Relaxed crystal structures

Mn6GaGe (P-6m2), relaxed in r2SCAN:
{"group": "P-6m2", "cell": {"a": 5.385, "c": 4.401}, "sites": [["Mn", "3j", 0.5006, 0.4994, 0], ["Mn", "3k", 0.8337, 0.1663, 0.5], ["Ga", "1a", 0, 0, 0], ["Ge", "1d", "1/3", "2/3", 0.5]]}

NpRh3Zn2 (P-3m1), relaxed in r2SCAN:
{"group": "P-3m1", "cell": {"a": 4.437, "c": 5.437}, "sites": [["Np", "1a", 0, 0, 0], ["Rh", "1b", 0, 0, 0.5], ["Rh", "2d", "1/3", "2/3", 0.1925], ["Zn", "2d", "1/3", "2/3", 0.6616]]}

ZrRh3Zn2 (P-3m1), relaxed in r2SCAN:
{"group": "P-3m1", "cell": {"a": 4.376, "c": 5.291}, "sites": [["Zr", "1a", 0, 0, 0], ["Rh", "1b", 0, 0, 0.5], ["Rh", "2d", "1/3", "2/3", 0.1838], ["Zn", "2d", "1/3", "2/3", 0.6707]]}

Gd2PdSb4 (P-4m2), relaxed in r2SCAN:
{"group": "P-4m2", "cell": {"a": 4.393, "c": 9.59}, "sites": [["Gd", "2g", 0, 0.5, 0.2389], ["Pd", "1a", 0, 0, 0], ["Sb", "1c", 0.5, 0.5, 0.5], ["Sb", "1d", 0, 0, 0.5], ["Sb", "2g", 0, 0.5, 0.8552]]}

Hf3MnRu4 (P4/mmm), relaxed in r2SCAN:
{"group": "P4/mmm", "cell": {"a": 4.504, "c": 6.362}, "sites": [["Mn", "1a", 0, 0, 0], ["Hf", "1c", 0.5, 0.5, 0], ["Hf", "1b", 0, 0, 0.5], ["Hf", "1d", 0.5, 0.5, 0.5], ["Ru", "4i", 0, 0.5, 0.2489]]}

ThRh3Zn2 (P-3m1), relaxed in r2SCAN:
{"group": "P-3m1", "cell": {"a": 4.457, "c": 5.686}, "sites": [["Th", "1a", 0, 0, 0], ["Rh", "1b", 0, 0, 0.5], ["Rh", "2d", "1/3", "2/3", 0.2201], ["Zn", "2d", "1/3", "2/3", 0.6603]]}
